Relaxed structures from a DFT study of interstitial H in amorphous In-Zn oxide (In:Zn = 1:1)

They can include metastable forms and reference structures, such as a clean host or a free molecule. Learned potentials proposed many of the starting structures, and made any amorphous part.

A periodic cell (HIn36O90Zn36, charge +1), relaxed in r2SCAN:
163
Lattice="12.7562 0 0 0 12.7562 0 0 0 12.7562" pbc="T T T"
In 8.308 5.951 0.149
O 0.421 7.244 0.166
In 4.611 7.695 0.245
In 8.973 0.893 0.338
O 10.899 12.347 0.284
O 6.82 1.649 0.561
O 2.086 3.813 0.634
O 6.86 7.388 0.727
O 3.901 11.11 0.72
O 3.448 1.04 0.843
Zn 4.054 4.412 0.938
In 5.457 12.723 0.942
In 10.805 4.187 1.141
O 10.304 6.246 1.072
In 11.064 10.382 1.126
In 2.022 12.22 1.122
O 3.491 6.187 1.195
O 6.611 10.898 1.198
O 10.371 2.152 1.276
O 9.158 9.512 1.255
O 0.539 10.538 1.272
Zn 11.769 0.782 1.558
O 7.639 4.719 1.704
O 0.814 1.24 1.899
Zn 6.734 3.056 1.903
O 8.626 0.258 2.236
O 4.863 8.31 2.248
Zn 4.997 10.23 2.248
In 0.049 6.822 2.292
O 4.83 3.358 2.376
O 12.58 4.715 2.436
O 11.722 8.578 2.418
In 1.452 3.408 2.546
In 8.218 11.044 2.629
Zn 3.859 1.709 2.679
In 6.772 7.404 2.867
O 1.715 7.907 3.028
O 5.038 0.243 3.083
In 3.519 6.931 3.168
In 0.883 9.776 3.174
O 10.306 10.688 3.223
O 10.218 3.785 3.33
In 9.797 8.598 3.333
O 1.985 11.694 3.341
In 9.671 1.682 3.421
Zn 8.578 4.875 3.367
O 8.734 6.82 3.456
O 7.614 9.242 3.529
O 11.456 0.43 3.598
O 7.528 2.374 3.623
O 5.377 5.999 3.787
O 2.417 2.043 3.938
O 2.52 4.878 3.936
Zn 6.65 0.63 4.045
In 0.747 0.697 4.066
Zn 4.577 4.217 4.076
O 4.841 10.321 4.149
Zn 3.744 11.826 4.356
In 11.705 4.56 4.536
O 12.612 6.45 4.558
O 7.625 11.813 4.576
Zn 11.229 11.462 4.706
O 0.127 2.804 5.007
O 12.628 9.742 4.965
O 8.438 4.869 5.325
Zn 1.711 6.366 5.296
In 6.575 9.927 5.278
Zn 8.765 6.798 5.531
O 3.415 7.357 5.517
O 10.054 8.326 5.537
O 9.523 1.642 5.598
In 7.73 2.971 5.632
Zn 5.272 6.607 5.619
O 6.872 7.762 5.648
O 4.37 3.287 5.735
In 2.22 3.361 5.727
Zn 11.961 7.959 5.68
O 0.478 12.385 5.906
O 6.713 1.138 6.11
O 3.639 12.68 6.115
Zn 4.776 1.51 6.3
Zn 11.303 2.3 6.255
Zn 1.035 10.424 6.279
In 8.524 12.508 6.408
O 10.439 11.494 6.484
O 11.189 4.305 6.62
O 1.891 5.148 6.848
O 7.99 10.46 6.883
Zn 1.936 0.351 6.987
Zn 3.737 8.685 6.952
Zn 9.739 9.621 7.013
O 5.278 9.917 7.03
O 12.607 7.142 7.324
O 2.62 10.248 7.291
O 5.544 5.882 7.411
Zn 7.119 7.071 7.429
O 2.015 2.237 7.541
Zn 12.719 5.236 7.522
O 7.581 3.394 7.647
Zn 9.409 4.466 7.579
O 8.929 6.341 7.7
Zn 3.541 5.683 7.805
O 11.577 1.389 7.904
In 11.922 12.018 7.907
O 12.676 10.069 7.966
In 4.349 11.612 7.965
O 4.87 1.021 8.289
Zn 6.794 1.619 8.311
Zn 6.839 9.998 8.313
O 8.319 0.369 8.517
O 3.773 7.542 8.719
O 1.077 12.645 8.739
In 6.241 4.452 8.842
Zn 3.557 2.322 8.886
In 12.03 8.226 8.942
O 10.085 9.027 8.942
O 4.134 4.176 9
O 7.226 8.271 8.959
Zn 1.633 10.277 9.004
In 0.526 2.061 9.146
O 0.157 4.224 9.238
O 9.764 3.442 9.32
O 5.896 11.173 9.448
In 10.1 1.269 9.476
In 9.003 7.172 9.634
H 0.889 4.712 9.779
O 3.206 11.195 9.829
O 10.977 12.009 9.851
In 5.685 7.432 9.999
O 6.619 2.711 10.067
O 7.156 5.83 10.143
O 0.946 8.752 10.14
O 11.094 6.56 10.188
O 2.337 1.862 10.436
In 2.557 7.427 10.45
In 7.368 12.307 10.399
Zn 10.17 10.342 10.499
Zn 2.118 12.678 10.451
In 11.169 4.299 10.597
O 11.839 1.815 10.692
O 1.879 5.47 10.677
Zn 8.302 3.273 10.773
Zn 3.68 4.667 10.83
O 8.682 1.151 11.103
O 4.388 6.476 11.261
O 8.445 10.76 11.264
In 4.513 10.72 11.389
Zn 12.044 12.704 11.437
O 5.731 8.999 11.569
O 5.578 12.722 11.568
Zn 5.76 2.052 11.67
O 8.962 7.652 11.679
O 11.483 9.448 11.927
O 1.08 11.916 11.889
O 4.449 3.413 12.047
O 9.326 4.314 11.978
O 2.979 8.896 11.967
In 11.112 7.322 12.22
In 0.923 9.436 12.23
Zn 2.749 2.319 12.293
O 12.144 4.548 12.337
Zn 1.135 5.326 12.496
In 7.669 9.277 12.565

A periodic cell (HIn36O90Zn36, charge +1), relaxed in HSE06:
163
Lattice="12.7562 0 0 0 12.7562 0 0 0 12.7562" pbc="T T T"
In 8.301 5.939 0.168
O 0.373 7.175 0.197
In 4.604 7.691 0.238
In 8.967 0.912 0.349
O 10.889 12.339 0.302
O 6.825 1.652 0.571
O 2.081 3.797 0.653
O 6.864 7.39 0.721
O 3.917 11.115 0.687
O 3.459 1.032 0.854
Zn 4.049 4.394 0.946
In 5.461 12.73 0.944
In 10.805 4.18 1.143
O 10.282 6.221 1.067
In 11.069 10.37 1.111
In 2.028 12.218 1.103
O 3.529 6.181 1.204
O 9.159 9.523 1.248
O 0.56 10.481 1.224
O 6.629 10.921 1.205
O 10.367 2.159 1.279
Zn 11.759 0.774 1.577
O 7.644 4.719 1.715
O 0.802 1.25 1.925
Zn 6.735 3.058 1.922
O 8.648 0.26 2.238
O 4.866 8.321 2.228
Zn 5.021 10.238 2.238
In 0.041 6.808 2.327
O 4.833 3.358 2.392
O 12.578 4.711 2.434
O 11.712 8.556 2.421
In 1.436 3.394 2.55
In 8.236 11.05 2.626
Zn 3.864 1.707 2.685
In 6.768 7.423 2.848
O 1.715 7.905 2.995
O 5.053 0.246 3.08
In 3.525 6.951 3.149
In 0.881 9.77 3.155
O 10.323 10.679 3.211
O 10.229 3.782 3.335
In 9.792 8.606 3.334
O 1.978 11.68 3.305
In 9.676 1.685 3.425
Zn 8.594 4.886 3.375
O 8.715 6.838 3.453
O 7.615 9.251 3.523
O 11.456 0.437 3.614
O 7.551 2.373 3.632
O 5.373 6.03 3.779
O 2.405 2.044 3.932
O 2.514 4.882 3.928
Zn 6.67 0.625 4.042
In 0.753 0.687 4.053
Zn 4.553 4.243 4.074
O 4.867 10.334 4.142
Zn 3.747 11.821 4.35
In 11.713 4.546 4.538
O 12.616 6.431 4.563
O 7.652 11.813 4.577
Zn 11.231 11.461 4.711
O 0.132 2.812 5.004
O 12.666 9.73 4.955
O 8.45 4.863 5.336
Zn 1.735 6.346 5.279
In 6.586 9.942 5.274
Zn 8.743 6.815 5.527
O 3.414 7.383 5.502
O 10.062 8.332 5.523
O 9.527 1.636 5.597
In 7.753 2.962 5.631
Zn 5.278 6.654 5.602
O 4.343 3.272 5.718
In 2.213 3.355 5.721
O 6.882 7.79 5.677
Zn 11.966 7.953 5.676
O 0.486 12.388 5.888
O 6.721 1.141 6.104
O 3.63 12.668 6.118
Zn 4.775 1.5 6.291
Zn 11.31 2.294 6.262
Zn 1.024 10.437 6.306
In 8.531 12.509 6.411
O 10.449 11.501 6.498
O 11.194 4.302 6.61
O 1.894 5.143 6.836
O 7.991 10.473 6.882
Zn 1.925 0.36 6.986
Zn 3.734 8.702 6.959
Zn 9.737 9.624 7.009
O 5.273 9.946 7.019
O 12.59 7.15 7.338
O 2.614 10.254 7.327
O 5.538 5.864 7.369
O 1.993 2.245 7.531
Zn 12.722 5.242 7.517
Zn 7.098 7.059 7.453
O 7.567 3.394 7.631
Zn 9.403 4.489 7.557
O 8.923 6.361 7.7
Zn 3.552 5.677 7.79
O 11.574 1.379 7.911
In 11.919 12.019 7.935
O 12.678 10.081 7.998
In 4.34 11.617 7.973
O 4.857 1.021 8.277
Zn 6.789 1.617 8.305
Zn 6.824 10.002 8.301
O 8.321 0.371 8.521
O 3.793 7.537 8.722
O 1.07 12.658 8.744
In 6.232 4.449 8.812
Zn 3.544 2.333 8.869
O 10.101 9.021 8.947
O 4.143 4.182 8.994
In 12.036 8.223 8.957
O 7.215 8.283 8.967
Zn 1.635 10.271 9.042
In 0.52 2.065 9.146
O 0.15 4.231 9.239
O 9.758 3.445 9.306
O 5.9 11.195 9.443
In 10.092 1.275 9.474
In 9 7.182 9.627
H 0.877 4.707 9.774
O 3.21 11.208 9.862
O 10.977 12.025 9.869
In 5.699 7.438 10.017
O 6.614 2.72 10.057
O 7.14 5.835 10.081
O 11.075 6.554 10.195
O 0.949 8.719 10.161
O 2.33 1.903 10.416
In 2.58 7.407 10.432
In 7.388 12.297 10.403
Zn 10.178 10.344 10.499
Zn 2.12 12.707 10.454
In 11.156 4.277 10.591
O 11.811 1.86 10.667
Zn 8.299 3.287 10.743
O 1.89 5.471 10.685
Zn 3.696 4.664 10.827
O 8.687 1.135 11.112
O 8.436 10.73 11.243
O 4.41 6.476 11.257
In 4.554 10.757 11.382
Zn 12.033 0.006 11.461
O 5.719 9.012 11.579
O 5.617 12.719 11.577
Zn 5.777 2.061 11.673
O 8.935 7.628 11.673
O 11.487 9.391 11.948
O 1.079 12.146 11.949
O 4.441 3.402 12.049
O 9.304 4.324 11.966
O 2.949 8.816 11.997
In 11.069 7.283 12.217
Zn 2.747 2.304 12.298
O 12.116 4.521 12.328
In 0.906 9.219 12.311
Zn 1.116 5.273 12.479
In 7.673 9.272 12.565

A periodic cell (HIn36O90Zn36, charge +1), relaxed in r2SCAN:
163
Lattice="12.7562 0 0 0 12.7562 0 0 0 12.7562" pbc="T T T"
In 8.311 5.957 0.145
O 0.439 7.25 0.17
In 4.593 7.708 0.238
In 8.98 0.893 0.332
O 10.899 12.342 0.279
O 6.823 1.648 0.56
O 2.087 3.808 0.637
O 6.845 7.39 0.709
O 3.899 11.111 0.71
O 3.448 1.041 0.841
In 5.457 12.724 0.937
Zn 4.053 4.411 0.958
In 10.802 4.192 1.113
O 10.308 6.26 1.08
In 11.056 10.376 1.119
In 2.021 12.219 1.118
O 3.465 6.187 1.168
O 9.148 9.515 1.249
O 6.604 10.896 1.189
O 10.38 2.155 1.266
O 0.534 10.545 1.27
Zn 11.77 0.775 1.552
O 7.617 4.733 1.694
O 0.815 1.241 1.895
Zn 6.735 3.057 1.897
O 8.631 0.259 2.228
O 4.845 8.309 2.238
Zn 4.992 10.23 2.243
In 0.026 6.828 2.3
O 4.831 3.355 2.382
O 12.578 4.714 2.419
O 11.714 8.589 2.414
In 1.443 3.401 2.553
In 8.211 11.047 2.62
Zn 3.859 1.706 2.679
In 6.761 7.405 2.85
O 1.704 7.908 3.022
O 5.038 0.239 3.078
In 3.5 6.923 3.157
In 0.877 9.779 3.171
O 10.296 10.688 3.219
O 10.211 3.792 3.317
Zn 8.57 4.879 3.349
In 9.786 8.602 3.327
O 1.984 11.694 3.337
In 9.673 1.688 3.411
O 8.723 6.826 3.44
O 7.599 9.244 3.517
O 11.456 0.428 3.59
O 7.53 2.374 3.612
O 5.364 6.005 3.77
O 2.418 2.038 3.938
O 2.519 4.88 3.923
Zn 6.649 0.634 4.039
In 0.744 0.694 4.064
Zn 4.579 4.22 4.08
O 4.832 10.317 4.144
Zn 3.742 11.826 4.356
In 11.697 4.56 4.531
O 12.603 6.45 4.544
O 7.62 11.814 4.568
Zn 11.221 11.463 4.699
O 0.126 2.808 4.994
O 12.619 9.736 4.961
O 8.389 4.882 5.298
Zn 1.695 6.369 5.303
In 6.571 9.933 5.269
Zn 8.755 6.793 5.518
O 3.408 7.356 5.51
O 10.044 8.319 5.533
O 9.521 1.644 5.587
In 7.732 2.974 5.622
Zn 5.271 6.619 5.602
O 6.867 7.77 5.643
O 4.371 3.291 5.736
In 2.218 3.361 5.723
Zn 11.951 7.949 5.678
O 0.476 12.384 5.901
O 6.713 1.142 6.101
O 3.639 12.681 6.115
Zn 4.776 1.513 6.298
Zn 11.296 2.309 6.258
Zn 1.027 10.423 6.272
In 8.521 12.512 6.401
O 10.435 11.495 6.477
O 11.173 4.309 6.603
O 1.9 5.148 6.839
Zn 3.731 8.697 6.925
O 7.983 10.465 6.876
Zn 1.93 0.351 6.987
Zn 9.733 9.626 7.003
O 5.273 9.924 7.023
O 12.613 7.121 7.31
O 2.611 10.251 7.286
O 5.548 5.875 7.389
Zn 7.119 7.072 7.42
O 2.029 2.233 7.528
O 7.592 3.388 7.64
Zn 9.422 4.457 7.594
Zn 12.727 5.207 7.588
O 8.917 6.326 7.704
Zn 3.556 5.674 7.764
O 11.568 1.389 7.899
In 11.915 12.028 7.902
O 12.667 10.073 7.958
In 4.346 11.617 7.962
O 4.878 1.026 8.288
Zn 6.8 1.622 8.313
Zn 6.834 9.998 8.305
O 8.319 0.367 8.514
O 3.783 7.539 8.695
O 1.07 12.651 8.736
In 6.255 4.454 8.821
Zn 3.555 2.32 8.879
In 12.025 8.223 8.915
O 7.226 8.272 8.95
O 10.08 9.028 8.927
O 4.137 4.181 8.994
Zn 1.613 10.314 8.995
In 0.519 2.122 9.134
O 0.162 4.213 9.242
O 9.756 3.441 9.33
O 5.892 11.17 9.447
In 10.103 1.272 9.48
In 9.007 7.176 9.627
O 3.199 11.206 9.824
O 10.973 12.004 9.848
In 5.687 7.435 9.995
O 6.627 2.728 10.067
H 1.227 4.989 10.08
O 7.131 5.834 10.147
O 0.939 8.753 10.125
O 11.101 6.579 10.166
O 2.345 1.871 10.434
In 2.573 7.486 10.408
In 7.374 12.303 10.39
Zn 2.104 12.695 10.443
In 11.234 4.295 10.546
Zn 10.173 10.335 10.492
O 11.841 1.806 10.699
O 1.893 5.471 10.698
Zn 8.317 3.286 10.777
Zn 3.774 4.662 10.825
O 8.677 1.149 11.1
O 4.339 6.494 11.24
O 8.442 10.748 11.251
In 4.517 10.736 11.377
Zn 12.045 12.703 11.428
O 5.717 8.996 11.557
O 5.585 12.726 11.562
Zn 5.779 2.052 11.666
O 8.964 7.648 11.672
O 11.483 9.435 11.924
O 1.081 11.904 11.88
O 9.343 4.325 11.981
O 2.969 8.908 11.958
O 4.463 3.412 12.067
In 11.128 7.294 12.205
In 0.915 9.454 12.22
Zn 2.755 2.318 12.288
O 12.14 4.622 12.322
Zn 1.141 5.346 12.592
In 7.666 9.273 12.555

A periodic cell (HIn36O90Zn36, charge +1), relaxed in HSE06:
163
Lattice="12.7562 0 0 0 12.7562 0 0 0 12.7562" pbc="T T T"
In 8.318 5.96 0.163
O 0.399 7.216 0.177
In 4.572 7.725 0.235
In 8.979 0.899 0.343
O 10.897 12.327 0.291
O 6.827 1.648 0.57
O 2.09 3.811 0.656
O 6.851 7.396 0.705
O 3.916 11.114 0.685
O 3.449 1.022 0.833
In 5.462 12.729 0.936
Zn 4.056 4.406 0.961
In 10.806 4.183 1.102
O 10.309 6.238 1.055
In 11.055 10.371 1.134
In 2.03 12.2 1.109
O 3.51 6.192 1.184
O 6.62 10.918 1.202
O 10.371 2.159 1.268
O 9.145 9.527 1.251
O 0.534 10.517 1.273
Zn 11.763 0.776 1.554
O 7.634 4.73 1.694
O 0.819 1.211 1.883
Zn 6.74 3.061 1.914
O 8.655 0.256 2.232
O 4.848 8.324 2.224
Zn 5.016 10.242 2.245
In 0.024 6.828 2.305
O 4.834 3.356 2.391
O 12.582 4.72 2.409
O 11.693 8.567 2.418
In 1.44 3.417 2.56
In 8.22 11.052 2.63
Zn 3.859 1.703 2.667
In 6.757 7.423 2.83
O 1.706 7.901 3.007
O 5.051 0.248 3.07
In 3.511 6.943 3.147
In 0.886 9.767 3.165
O 10.299 10.681 3.221
O 10.229 3.792 3.316
In 9.779 8.608 3.337
O 1.994 11.677 3.319
In 9.682 1.693 3.411
Zn 8.589 4.889 3.351
O 8.704 6.842 3.43
O 7.596 9.249 3.521
O 11.463 0.442 3.593
O 7.555 2.377 3.622
O 5.366 6.033 3.767
O 2.399 2.048 3.911
O 2.519 4.891 3.915
Zn 6.665 0.637 4.038
In 0.757 0.682 4.032
Zn 4.553 4.241 4.075
O 4.859 10.332 4.147
Zn 3.75 11.825 4.362
In 11.704 4.553 4.531
O 12.608 6.433 4.542
O 7.635 11.818 4.575
Zn 11.227 11.473 4.7
O 12.643 9.724 4.946
O 0.137 2.823 4.99
O 8.406 4.878 5.303
Zn 1.717 6.345 5.283
In 6.58 9.942 5.275
Zn 8.729 6.807 5.512
O 3.411 7.374 5.501
O 10.048 8.317 5.524
O 9.53 1.639 5.582
In 7.766 2.969 5.625
Zn 5.279 6.653 5.594
In 2.205 3.346 5.726
O 4.332 3.274 5.716
O 6.88 7.788 5.683
Zn 11.956 7.937 5.672
O 0.482 12.393 5.869
O 6.724 1.156 6.099
O 3.636 12.678 6.125
Zn 4.78 1.512 6.301
Zn 11.309 2.303 6.266
Zn 1.013 10.439 6.278
In 8.525 12.517 6.406
O 10.436 11.506 6.48
O 11.175 4.3 6.592
O 1.9 5.136 6.828
Zn 3.724 8.709 6.937
O 7.984 10.479 6.877
Zn 1.916 0.351 6.987
Zn 9.73 9.63 6.993
O 5.268 9.944 7.02
O 12.59 7.117 7.324
O 2.605 10.26 7.294
O 5.536 5.856 7.365
O 2.005 2.23 7.536
Zn 7.101 7.051 7.453
O 7.585 3.398 7.632
Zn 9.424 4.471 7.588
Zn 12.73 5.2 7.583
O 8.911 6.334 7.726
Zn 3.557 5.668 7.764
O 11.573 1.375 7.906
In 11.905 12.023 7.916
O 12.65 10.075 7.952
In 4.346 11.623 7.966
O 4.875 1.032 8.284
Zn 6.806 1.627 8.311
Zn 6.824 9.998 8.298
O 8.328 0.376 8.521
O 3.781 7.534 8.71
O 1.065 12.619 8.732
In 6.244 4.45 8.807
Zn 3.54 2.318 8.881
In 12.026 8.226 8.915
O 10.086 9.016 8.929
O 4.14 4.179 9
O 7.206 8.278 8.965
Zn 1.606 10.33 8.992
In 0.509 2.123 9.149
O 0.147 4.21 9.248
O 9.778 3.432 9.33
O 5.904 11.196 9.439
In 10.117 1.267 9.494
In 8.995 7.193 9.631
O 3.219 11.211 9.833
O 10.957 11.986 9.842
In 5.679 7.443 10.012
O 6.634 2.737 10.065
H 1.231 5.003 10.086
O 7.097 5.844 10.105
O 0.933 8.755 10.122
O 11.089 6.591 10.191
O 2.331 1.862 10.435
In 2.568 7.492 10.409
In 7.391 12.301 10.391
Zn 2.091 12.686 10.445
In 11.219 4.341 10.534
Zn 10.155 10.324 10.489
O 11.854 1.753 10.688
O 1.888 5.482 10.699
Zn 8.331 3.29 10.757
Zn 3.784 4.678 10.827
O 8.689 1.134 11.113
O 4.333 6.511 11.244
O 8.421 10.728 11.241
In 4.549 10.769 11.366
Zn 12.038 12.668 11.433
O 5.701 9.01 11.57
O 5.618 12.722 11.571
Zn 5.794 2.064 11.671
O 8.948 7.647 11.671
O 11.483 9.433 11.944
O 1.085 11.879 11.887
O 9.329 4.353 11.963
O 2.932 8.874 11.975
O 4.452 3.407 12.062
In 11.102 7.321 12.215
In 0.904 9.438 12.225
Zn 2.75 2.318 12.297
O 12.141 4.513 12.31
Zn 1.101 5.315 12.578
In 7.663 9.275 12.565

A periodic cell (HIn36O90Zn36, charge +1), relaxed in r2SCAN:
163
Lattice="12.7562 0 0 0 12.7562 0 0 0 12.7562" pbc="T T T"
O 0.479 7.172 0.162
In 8.975 0.934 0.307
In 8.379 6.002 0.3
In 4.739 7.641 0.296
O 10.895 12.34 0.287
O 6.835 1.633 0.568
O 2.113 3.811 0.554
O 3.904 11.128 0.687
O 3.462 1.053 0.877
O 6.909 7.423 0.866
In 5.446 12.734 0.901
Zn 4.108 4.341 0.959
In 10.845 4.184 1.085
In 11.096 10.36 1.065
In 2.01 12.244 1.099
O 10.407 2.164 1.233
O 3.612 6.129 1.195
O 10.404 6.269 1.158
O 9.183 9.518 1.243
O 0.578 10.51 1.203
O 6.609 10.922 1.216
Zn 11.776 0.764 1.555
O 7.596 4.74 1.751
O 0.808 1.286 1.924
Zn 6.762 3.041 1.885
Zn 4.992 10.17 2.091
O 8.661 0.273 2.212
In 0.036 6.797 2.293
O 4.875 3.317 2.417
O 12.618 4.674 2.39
O 4.813 8.284 2.361
O 11.753 8.591 2.411
In 1.514 3.38 2.486
In 8.249 11.066 2.597
Zn 3.887 1.689 2.71
O 1.733 7.924 2.892
O 5.032 0.171 3.1
In 6.709 7.387 3.053
In 0.868 9.768 3.134
In 3.409 6.787 3.196
O 10.327 10.684 3.199
O 10.224 3.792 3.307
In 9.792 8.6 3.265
O 1.965 11.697 3.309
In 9.683 1.694 3.399
Zn 8.588 4.865 3.378
O 8.739 6.826 3.457
O 7.6 9.272 3.501
O 11.448 0.427 3.586
O 7.537 2.343 3.592
O 2.57 4.783 3.866
Zn 6.652 0.617 4.04
O 2.444 2.008 3.968
O 5.27 6.026 3.975
In 0.721 0.739 4.083
Zn 4.628 4.189 4.105
O 4.752 10.322 4.126
Zn 3.671 11.971 4.312
H 4.237 9.533 4.358
In 11.78 4.536 4.465
O 12.647 6.454 4.546
O 7.625 11.789 4.568
Zn 11.233 11.458 4.691
O 0.112 2.773 5.028
O 12.671 9.757 4.959
O 8.28 4.888 5.3
In 6.713 9.926 5.303
Zn 8.85 6.759 5.5
O 10.04 8.363 5.494
O 9.495 1.63 5.575
In 7.696 2.947 5.594
O 3.299 7.538 5.588
O 6.792 7.763 5.567
Zn 11.926 7.994 5.58
In 2.247 3.403 5.696
O 4.414 3.315 5.79
Zn 1.584 6.649 5.792
Zn 5.091 6.63 5.83
O 0.491 12.403 5.904
O 6.707 1.113 6.069
O 3.659 12.704 6.105
Zn 4.796 1.526 6.324
Zn 11.262 2.299 6.252
Zn 1.062 10.465 6.282
In 8.541 12.524 6.409
O 11.005 4.3 6.473
O 10.468 11.493 6.476
O 1.633 5.041 6.868
O 5.34 10.001 6.932
O 8.055 10.466 6.914
Zn 1.946 0.379 6.976
Zn 9.8 9.624 7.031
Zn 3.804 8.721 7.123
O 12.697 7.157 7.218
Zn 7.251 7.143 7.346
O 2.659 10.323 7.288
O 2.064 2.259 7.532
Zn 9.285 4.478 7.533
Zn 12.411 5.207 7.45
O 7.463 3.442 7.584
O 9.046 6.403 7.601
O 5.561 6.246 7.665
O 11.477 1.374 7.903
In 11.91 12.018 7.938
O 12.749 10.087 7.99
In 4.37 11.621 7.968
O 4.924 0.989 8.302
Zn 6.849 9.984 8.3
Zn 6.823 1.673 8.384
O 8.291 0.377 8.494
In 6.004 4.493 8.65
O 1.051 12.705 8.729
Zn 2.061 4.735 8.759
Zn 3.579 2.188 8.947
In 12.139 8.217 8.912
O 7.392 8.299 8.948
O 10.197 9.02 8.919
O 0.11 4.131 9.042
O 3.955 4.097 9.045
O 4.018 8.258 9.017
Zn 1.714 10.245 9.027
In 0.465 2.042 9.088
O 9.7 3.526 9.276
In 10 1.333 9.501
O 5.886 11.112 9.455
In 9.098 7.159 9.6
In 5.798 7.449 9.893
O 3.199 11.258 9.859
O 10.976 12.04 9.875
O 6.601 2.863 10.017
O 7.284 5.71 9.976
O 11.168 6.551 10.078
O 1.036 8.71 10.154
O 2.295 1.898 10.427
In 7.391 12.215 10.398
In 11.271 4.215 10.491
In 2.767 7.508 10.457
Zn 10.251 10.318 10.495
Zn 2.085 12.708 10.454
Zn 8.163 3.913 10.565
O 2.091 5.547 10.596
O 11.754 1.918 10.679
Zn 3.925 4.685 10.922
O 8.623 1.036 11.088
O 4.599 6.47 11.248
O 8.491 10.658 11.213
Zn 12.006 0.031 11.442
In 4.537 10.661 11.35
O 5.607 12.707 11.54
Zn 5.928 2.047 11.614
O 5.799 8.979 11.616
O 9.008 7.571 11.683
O 11.53 9.344 11.917
O 1.044 12.179 11.947
O 9.35 4.406 11.995
O 4.541 3.339 12.092
O 3.047 8.861 12.07
O 12.119 4.74 12.249
In 11.181 7.162 12.156
Zn 2.809 2.288 12.257
In 0.958 9.221 12.305
Zn 1.202 5.293 12.365
In 7.722 9.23 12.551

A periodic cell (HIn36O90Zn36, charge +1), relaxed in HSE06:
163
Lattice="12.7562 0 0 0 12.7562 0 0 0 12.7562" pbc="T T T"
O 0.439 7.123 0.18
In 8.96 0.939 0.324
In 8.375 5.985 0.298
In 4.741 7.659 0.26
O 10.892 12.327 0.308
O 6.827 1.653 0.587
O 2.12 3.821 0.59
O 3.914 11.14 0.662
O 6.916 7.422 0.83
O 3.467 1.05 0.887
In 5.448 12.752 0.905
Zn 4.111 4.341 0.958
In 10.844 4.166 1.064
O 10.393 6.233 1.133
In 11.095 10.353 1.071
In 2.018 12.242 1.102
O 10.392 2.161 1.233
O 3.663 6.143 1.184
O 9.176 9.531 1.248
O 0.59 10.477 1.19
O 6.619 10.964 1.236
Zn 11.765 0.763 1.569
O 7.587 4.764 1.77
O 0.798 1.291 1.941
Zn 6.749 3.064 1.919
Zn 5.008 10.204 2.089
O 8.668 0.268 2.219
In 0.031 6.783 2.308
O 4.847 8.314 2.311
O 4.854 3.348 2.447
O 12.607 4.668 2.395
O 11.746 8.569 2.407
In 1.489 3.392 2.495
In 8.259 11.063 2.604
Zn 3.893 1.701 2.712
O 1.73 7.905 2.901
In 6.74 7.398 2.988
O 5.033 0.184 3.108
In 3.475 6.855 3.136
In 0.867 9.753 3.125
O 10.338 10.678 3.2
O 10.227 3.777 3.301
In 9.808 8.613 3.295
O 1.967 11.692 3.287
In 9.682 1.69 3.402
Zn 8.61 4.879 3.385
O 8.744 6.845 3.443
O 7.599 9.272 3.507
O 11.445 0.436 3.598
O 7.549 2.345 3.604
O 2.421 2.066 3.937
O 2.532 4.904 3.942
O 5.311 6.061 3.935
Zn 6.667 0.611 4.045
In 0.721 0.744 4.067
Zn 4.587 4.246 4.123
O 4.763 10.317 4.126
Zn 3.673 11.96 4.311
H 4.254 9.531 4.359
In 11.763 4.509 4.47
O 12.643 6.416 4.537
O 7.637 11.781 4.579
Zn 11.245 11.46 4.702
O 12.698 9.732 4.948
O 0.114 2.765 5.027
O 8.32 4.88 5.315
In 6.729 9.921 5.311
Zn 1.745 6.4 5.455
Zn 8.816 6.793 5.494
O 3.353 7.54 5.528
O 10.074 8.356 5.486
O 9.496 1.616 5.573
In 7.726 2.941 5.597
O 6.857 7.773 5.61
Zn 11.974 7.956 5.624
In 2.228 3.357 5.727
O 4.369 3.29 5.765
Zn 5.143 6.67 5.795
O 0.501 12.405 5.873
O 6.718 1.12 6.068
O 3.648 12.696 6.106
Zn 4.801 1.514 6.322
Zn 11.264 2.283 6.267
Zn 1.038 10.467 6.302
In 8.546 12.519 6.418
O 11.018 4.277 6.468
O 10.475 11.498 6.49
O 1.629 5.037 6.836
O 5.336 10.003 6.923
O 8.062 10.47 6.917
Zn 1.931 0.36 6.985
Zn 9.807 9.616 7.023
Zn 3.777 8.715 7.103
O 12.579 7.148 7.293
O 2.654 10.328 7.303
Zn 12.421 5.226 7.435
Zn 7.246 7.12 7.398
O 2.048 2.24 7.543
Zn 9.291 4.498 7.513
O 7.446 3.447 7.57
O 5.554 6.229 7.638
O 9.047 6.416 7.626
O 11.475 1.357 7.917
O 12.74 10.096 8.011
In 4.367 11.613 7.965
In 11.895 12.013 7.973
O 4.913 0.983 8.293
Zn 6.841 9.983 8.293
Zn 6.82 1.677 8.377
O 8.296 0.385 8.501
In 5.996 4.494 8.636
Zn 2.058 4.745 8.739
O 1.037 12.702 8.739
In 12.123 8.222 8.949
O 10.192 9.023 8.939
Zn 3.572 2.188 8.952
O 0.114 4.123 9.032
O 3.956 4.099 9.034
O 4.003 8.228 8.999
O 7.378 8.309 8.978
Zn 1.714 10.239 9.039
In 0.459 2.039 9.1
O 9.707 3.53 9.27
O 5.894 11.139 9.443
In 9.997 1.341 9.512
In 9.095 7.174 9.609
O 7.259 5.718 9.946
In 5.781 7.456 9.882
O 3.205 11.26 9.877
O 10.968 12.043 9.892
O 6.599 2.868 10.011
O 11.143 6.549 10.132
O 1.024 8.709 10.177
O 2.291 1.903 10.429
In 2.763 7.513 10.449
In 7.401 12.216 10.401
Zn 8.163 3.942 10.53
In 11.272 4.226 10.471
Zn 10.235 10.325 10.499
Zn 2.076 12.708 10.463
O 2.092 5.56 10.588
O 11.741 1.922 10.664
Zn 3.925 4.695 10.906
O 8.635 1.011 11.107
O 4.601 6.483 11.231
O 8.471 10.65 11.209
In 4.569 10.706 11.347
Zn 11.991 0.052 11.462
Zn 5.938 2.071 11.623
O 5.789 9.009 11.619
O 5.634 12.707 11.553
O 8.988 7.57 11.686
O 11.529 9.325 11.946
O 9.32 4.407 11.995
O 1.043 12.288 11.99
O 4.524 3.345 12.083
O 3.02 8.814 12.088
O 12.126 4.637 12.241
In 11.142 7.179 12.175
Zn 2.797 2.289 12.272
Zn 1.178 5.262 12.34
In 0.948 9.14 12.341
In 7.73 9.225 12.545
